Relaxed surfaces of LaCu2Ga8 (I4/mmm)

Miller indices refer to the conventional cell with roughly a = 4.3 Å, c = 21.4 Å. A slab's termination, or an adsorbate's site, needn't be the most stable one. Unless it was free, the lattice is the bulk crystal's, which may come from another functional.

A (105) slab (8 Cu, 32 Ga and 4 La atoms), relaxed in r2SCAN:
44
Lattice="4.291 0 0 -2.1455 15.0835 0 0 0 26.9552" pbc="T T F"
Ga -0.008 14.188 8.017
Ga 2.134 1.711 8.112
Ga 2.138 8.575 8.535
Ga -0.017 5.122 8.668
Cu -0.013 2.719 8.865
Ga -0.009 0.285 9.122
La 2.14 12.168 9.084
Ga -0.007 9.801 9.214
Cu 2.13 6.274 9.277
Ga 2.131 3.755 9.733
Ga -0.011 7.369 10.036
Ga -0.003 13.938 10.741
Ga 0.005 2.149 11.288
Ga -0.005 11.286 11.263
Ga 2.146 5.583 11.65
Cu 2.144 14.781 11.736
La 2.141 9.025 12.038
Cu 2.148 3.156 12.273
Ga 2.14 12.386 12.284
Ga 0 6.674 12.538
Ga 2.144 0.659 12.705
Ga 0.003 4.101 13.103
Ga -0.003 10.807 13.852
Ga 2.147 14.249 14.25
Ga 0 8.234 14.418
Ga 2.151 2.522 14.671
Cu 2.143 11.752 14.682
La 2.15 5.883 14.917
Cu 2.147 0.127 15.22
Ga 2.145 9.325 15.305
Ga 0.005 3.622 15.692
Ga -0.005 12.759 15.667
Ga 0.003 0.97 16.214
Ga 0.011 7.539 16.919
Ga 2.16 11.153 17.222
Ga 0.007 5.107 17.742
Cu 2.161 8.634 17.678
Ga 0.009 14.623 17.833
La 2.151 2.74 17.871
Cu 0.013 12.189 18.09
Ga 0.017 9.785 18.287
Ga 2.153 6.333 18.421
Ga 2.157 13.197 18.843
Ga 0.008 0.72 18.938

A (101) slab (12 Cu, 48 Ga and 6 La atoms), relaxed in r2SCAN:
66
Lattice="4.291 0 0 0 21.6365 0 0 0 28.2573" pbc="T T F"
La 0 0.37 7.954
Ga 2.146 2.644 8.149
Ga 0 13.632 8.547
Cu 0 3.755 8.762
Cu 2.146 14.814 8.818
Ga 0 16.169 9.041
Ga 2.146 5.101 9.126
Ga 2.146 19.996 9.126
Ga 2.146 7.651 9.232
Ga 0 18.653 9.176
Ga 0 8.99 9.411
Ga 0 11.443 9.961
Ga 2.146 0.671 10.159
Ga 2.146 12.892 10.327
Ga 0 2.099 10.509
Ga 0 4.829 11.008
Ga 2.146 15.721 11.071
Ga 2.146 18.368 11.252
Cu 2.146 6.177 11.411
Cu 0 17.101 11.392
Ga 0 7.467 11.499
La 2.146 9.945 11.968
La 0 20.699 12.006
Ga 0 12.551 12.462
Ga 2.146 1.695 12.552
Cu 2.146 13.881 12.719
Cu 0 3.003 12.779
Ga 2.146 4.333 13.134
Ga 0 15.197 13.075
Ga 2.146 7.015 13.698
Ga 0 17.745 13.779
Ga 2.146 19.098 13.809
Ga 0 8.426 13.9
Ga 0 10.803 14.448
Ga 2.146 21.476 14.358
Ga 2.146 12.157 14.478
Ga 0 1.25 14.56
Ga 0 3.932 15.123
Ga 2.146 14.705 15.182
Cu 2.146 5.262 15.478
Cu 0 16.021 15.538
Ga 0 6.57 15.705
Ga 2.146 17.351 15.795
La 2.146 9.203 16.251
La 0 19.957 16.289
Ga 2.146 0.798 16.758
Cu 0 2.088 16.846
Cu 2.146 12.801 16.866
Ga 0 11.534 17.005
Ga 2.146 3.437 17.249
Ga 0 14.181 17.186
Ga 2.146 6.166 17.748
Ga 0 17.009 17.93
Ga 0 7.594 18.099
Ga 2.146 18.459 18.296
Ga 2.146 20.912 18.847
Ga 0 0.614 19.025
Ga 0 3.164 19.132
Ga 0 9.906 19.132
Ga 2.146 11.249 19.081
Ga 2.146 13.732 19.216
Cu 0 15.088 19.44
Cu 2.146 4.51 19.495
Ga 2.146 16.27 19.71
Ga 0 5.622 20.108
La 2.146 7.896 20.303

A (103) slab (12 Cu, 48 Ga and 6 La atoms), relaxed in r2SCAN:
66
Lattice="8.582 0 0 -2.1455 12.404 0 0 0 26.6443" pbc="T T F"
La -0.002 0.227 8.041
Ga 2.143 8.9 8.243
Ga 6.436 9.085 8.372
Ga 4.232 10.345 8.613
Ga 0.054 10.352 8.605
Ga 6.392 2.302 9.033
Ga 2.188 2.311 9.052
Ga 0 5.639 9.215
Ga 4.296 5.674 9.203
Cu 2.142 6.862 9.535
Cu 6.442 6.91 9.516
Cu -0.002 3.308 9.826
Cu 4.292 3.378 9.872
Ga -0.002 8.157 10.011
Ga 4.291 8.163 10.023
Ga 4.21 12.299 10.144
Ga 0.066 12.299 10.154
Ga 2.139 4.481 10.622
Ga 6.443 4.481 10.61
Ga 4.286 1.182 10.892
Ga -0.01 1.136 10.973
La 2.142 10.277 11.558
La 6.437 10.28 11.583
Ga 2.149 6.784 11.981
Ga 6.44 6.784 11.973
Ga 0.004 3.427 12.406
Ga 4.295 3.426 12.44
Ga -0.005 8.071 12.601
Ga 4.299 8.064 12.609
Ga 2.151 0.008 12.82
Ga 6.426 0.01 12.807
Cu 2.146 4.601 13.206
Cu 6.442 4.599 13.19
Cu 0 1.123 13.438
Cu 4.286 1.125 13.454
Ga -0.006 5.716 13.824
Ga 4.302 5.714 13.838
Ga 0.005 10.057 14.043
Ga 4.283 10.064 14.035
Ga 2.141 2.297 14.238
Ga 6.433 2.298 14.204
Ga 2.142 11.344 14.671
Ga 6.433 11.344 14.663
La 2.145 7.849 15.061
La 6.44 7.852 15.086
Ga 2.155 4.588 15.671
Ga 6.441 4.543 15.752
Ga 0.007 1.244 16.022
Ga 4.284 1.244 16.034
Ga -0.066 5.829 16.49
Ga 4.372 5.829 16.5
Ga 0.002 9.971 16.634
Ga 4.291 9.965 16.621
Cu 6.435 2.346 16.772
Cu 2.148 2.416 16.819
Cu 2.14 11.218 17.128
Cu 6.44 11.266 17.109
Ga 2.145 0.085 17.429
Ga 6.432 0.051 17.441
Ga -0.043 3.413 17.592
Ga 4.335 3.422 17.611
Ga -0.054 7.776 18.039
Ga 4.35 7.784 18.031
Ga 2.146 9.044 18.272
Ga 6.439 9.228 18.401
La 2.147 5.497 18.604

A (100) slab (10 Cu, 40 Ga and 5 La atoms), relaxed in r2SCAN:
55
Lattice="4.291 0 0 0 21.2068 0 0 0 24.222" pbc="T T F"
Ga 2.146 2.555 7.528
Ga 2.146 18.652 7.528
Ga 0 9.316 7.61
Ga 0 11.89 7.61
Ga 2.146 7.846 7.671
Ga 2.146 13.361 7.671
La 0 0 7.875
Cu 0 3.824 7.904
Cu 0 17.383 7.904
Ga 2.146 5.235 8.02
Ga 2.146 15.972 8.02
Ga 2.146 1.222 9.903
Ga 0 5.324 9.939
Ga 0 8.044 9.887
La 2.146 10.603 9.917
Ga 0 13.163 9.887
Ga 0 15.882 9.939
Ga 2.146 19.985 9.903
Ga 0 2.602 9.977
Cu 2.146 6.729 10.032
Cu 2.146 14.478 10.032
Ga 0 18.604 9.977
La 0 0 12.111
Ga 2.146 2.601 12.111
Cu 0 3.896 12.111
Ga 2.146 5.289 12.111
Ga 2.146 8.023 12.111
Ga 0 9.4 12.111
Ga 0 11.807 12.111
Ga 2.146 13.184 12.111
Ga 2.146 15.918 12.111
Cu 0 17.311 12.111
Ga 2.146 18.606 12.111
Ga 0 2.602 14.245
Cu 2.146 6.729 14.19
Cu 2.146 14.478 14.19
Ga 0 18.604 14.245
Ga 2.146 1.222 14.319
Ga 0 5.324 14.283
Ga 0 8.044 14.335
La 2.146 10.603 14.305
Ga 0 13.163 14.335
Ga 0 15.882 14.283
Ga 2.146 19.985 14.319
Ga 2.146 5.235 16.202
Ga 2.146 15.972 16.202
La 0 0 16.347
Cu 0 3.824 16.318
Cu 0 17.383 16.318
Ga 2.146 7.846 16.551
Ga 0 9.316 16.612
Ga 0 11.89 16.612
Ga 2.146 13.361 16.551
Ga 2.146 2.555 16.694
Ga 2.146 18.652 16.694

A (114) slab (8 Cu, 32 Ga and 4 La atoms), relaxed in r2SCAN:
44
Lattice="6.0684 0 0 3.0342 12.2171 0 0 0 26.1737" pbc="T T F"
Ga 3.121 6.435 8.276
Ga 6.403 2.461 8.722
Cu 6.069 0.118 8.983
Ga 4.639 4.542 9.075
Ga 1.472 4.732 9.057
Ga 4.761 10.646 9.08
Ga 7.382 10.656 9.086
La 6.08 7.675 9.174
Ga 3.041 8.717 9.334
Cu 2.923 2.879 9.825
Ga 4.342 0.81 10.523
Ga 1.719 0.753 10.581
Ga 6.067 5.202 11.161
Cu 6.074 10.97 11.309
Ga 4.409 9.218 11.64
Ga 4.532 3.194 11.706
Ga 7.734 9.214 11.662
Ga 1.481 3.202 11.791
La 3.038 6.237 11.822
Cu 6.045 1.311 12.384
Ga 6.052 7.346 12.352
Ga 4.453 11.544 13.094
Ga 7.684 11.544 13.08
Ga 3.051 3.524 13.822
Cu 3.058 9.559 13.79
La 6.065 4.633 14.352
Ga 7.622 7.668 14.383
Ga 1.369 1.656 14.512
Ga 4.694 1.652 14.533
Ga 4.571 7.676 14.468
Cu 6.062 12.118 14.865
Ga 3.035 5.668 15.013
Ga 7.384 10.117 15.593
Ga 4.761 10.06 15.651
Cu 6.18 7.991 16.349
Ga 6.062 2.153 16.839
La 3.023 3.195 16.999
Ga 1.721 0.214 17.088
Ga 4.341 0.224 17.094
Ga 1.563 6.138 17.116
Ga 4.463 6.328 17.099
Cu 3.033 10.752 17.191
Ga 2.699 8.409 17.451
Ga 5.982 4.435 17.898

A (104) slab (14 Cu, 56 Ga and 7 La atoms), relaxed in r2SCAN with the first 26 atoms held:
77
Lattice="4.291 0 0 0 27.2824 0 0 0 27.317" pbc="T T F"
Ga 0 3.79 11.923
Cu 2.146 7.266 11.977
Cu 0 10.711 12.005
Ga 2.146 14.188 12.058
La 2.146 1.493 12.825
Ga 2.146 4.902 12.823
Ga 0 8.314 12.825
Ga 2.146 11.726 12.826
Ga 2.146 18.543 12.823
Ga 0 21.955 12.825
Ga 2.146 25.367 12.826
Ga 2.146 16.081 13.591
Cu 0 19.557 13.644
Cu 2.146 23.003 13.673
Ga 0 26.479 13.726
Ga 0 3.552 14.491
Ga 2.146 6.964 14.492
Ga 0 10.376 14.494
La 0 13.785 14.492
Ga 0 17.193 14.491
Ga 2.146 20.605 14.492
Ga 0 24.017 14.494
Ga 0 1.09 15.259
Cu 2.146 4.566 15.312
Cu 0 8.012 15.34
Ga 2.146 11.488 15.394
Ga 0 15.763 7.831
Ga 0 8.825 8.104
La 0 19.371 8.11
Ga 0 6.236 8.333
Ga 2.146 12.315 8.32
Ga 2.146 17.048 8.357
Cu 2.146 9.926 8.74
Cu 0 13.537 8.782
Ga 2.146 21.334 9.226
Ga 2.146 7.533 9.304
Ga 2.146 0.706 9.414
Ga 0 11.069 9.449
Ga 2.146 14.685 9.458
La 2.146 4.346 9.638
Ga 0 24.566 9.986
Ga 0 1.994 10.1
Ga 2.146 18.74 10.236
Cu 0 22.159 10.223
Cu 2.146 25.772 10.412
Ga 0 6.322 11.061
Ga 2.146 23.212 11.124
Ga 0 26.922 11.131
Ga 2.146 9.617 11.206
Ga 0 13.08 11.217
La 0 16.519 11.227
Ga 0 19.894 11.154
Ga 2.146 2.196 16.13
Ga 0 5.656 16.136
La 2.146 26.003 16.104
Ga 2.146 15.635 16.19
Ga 0 19.217 16.186
Ga 2.146 8.949 16.264
Ga 2.146 22.702 16.282
Cu 0 16.762 16.912
Cu 2.146 20.331 16.983
Ga 2.146 13.271 17.226
Ga 0 23.843 17.228
Ga 2.146 17.96 17.419
La 0 10.942 17.674
Ga 0 21.335 17.714
Ga 0 0.681 17.801
Ga 2.146 4.263 17.845
Ga 0 14.539 17.86
Ga 0 7.764 18.026
Cu 2.146 1.829 18.56
Cu 0 5.376 18.609
Ga 0 25.656 18.926
Ga 2.146 9.061 18.99
Ga 0 3 19.084
Ga 2.146 6.476 19.229
Ga 2.146 26.89 19.519

A (116) slab (10 Cu, 40 Ga and 5 La atoms), relaxed in r2SCAN:
55
Lattice="6.0684 0 0 0 13.9746 0 0 0 26.4356" pbc="T T F"
Ga 0 6.694 7.755
Ga 1.679 4.762 7.869
Ga 4.39 4.762 7.869
Cu 0 2.988 8.439
La 3.034 7.991 8.642
Ga 1.418 0.841 8.842
Ga 4.65 0.841 8.842
Ga 0 8.966 8.889
Ga 1.671 11.009 8.98
Ga 4.398 11.009 8.98
Cu 0 12.808 9.073
Ga 3.034 5.205 10.113
Ga 1.561 3.118 10.321
Ga 4.508 3.118 10.321
Cu 3.034 1.107 10.718
La 0 6.124 11.021
Ga 1.559 12.963 11.013
Ga 4.51 12.963 11.013
Cu 3.034 10.966 11.194
Ga 1.416 9.107 11.286
Ga 4.652 9.107 11.286
Ga 3.034 7.064 11.703
Ga 0 3.196 12.392
Ga 1.491 1.084 12.648
Ga 4.578 1.084 12.648
Cu 0 13.092 13.076
La 3.034 4.093 13.218
Ga 1.525 11.08 13.218
Ga 4.544 11.08 13.218
Cu 0 9.068 13.36
Ga 1.491 7.102 13.787
Ga 4.578 7.102 13.787
Ga 0 4.99 14.044
Ga 3.034 1.122 14.733
Ga 1.416 13.053 15.149
Ga 4.652 13.053 15.149
Cu 3.034 11.194 15.242
La 0 2.061 15.415
Ga 1.559 9.197 15.423
Ga 4.51 9.197 15.423
Cu 3.034 7.078 15.718
Ga 1.561 5.067 16.115
Ga 4.508 5.067 16.115
Ga 3.034 2.98 16.323
Cu 0 9.352 17.363
Ga 1.671 11.151 17.455
Ga 4.398 11.151 17.455
Ga 0 13.194 17.546
Ga 1.418 7.344 17.593
Ga 4.65 7.344 17.593
La 3.034 0.194 17.794
Cu 0 5.197 17.997
Ga 1.679 3.423 18.567
Ga 4.39 3.423 18.567
Ga 0 1.491 18.681
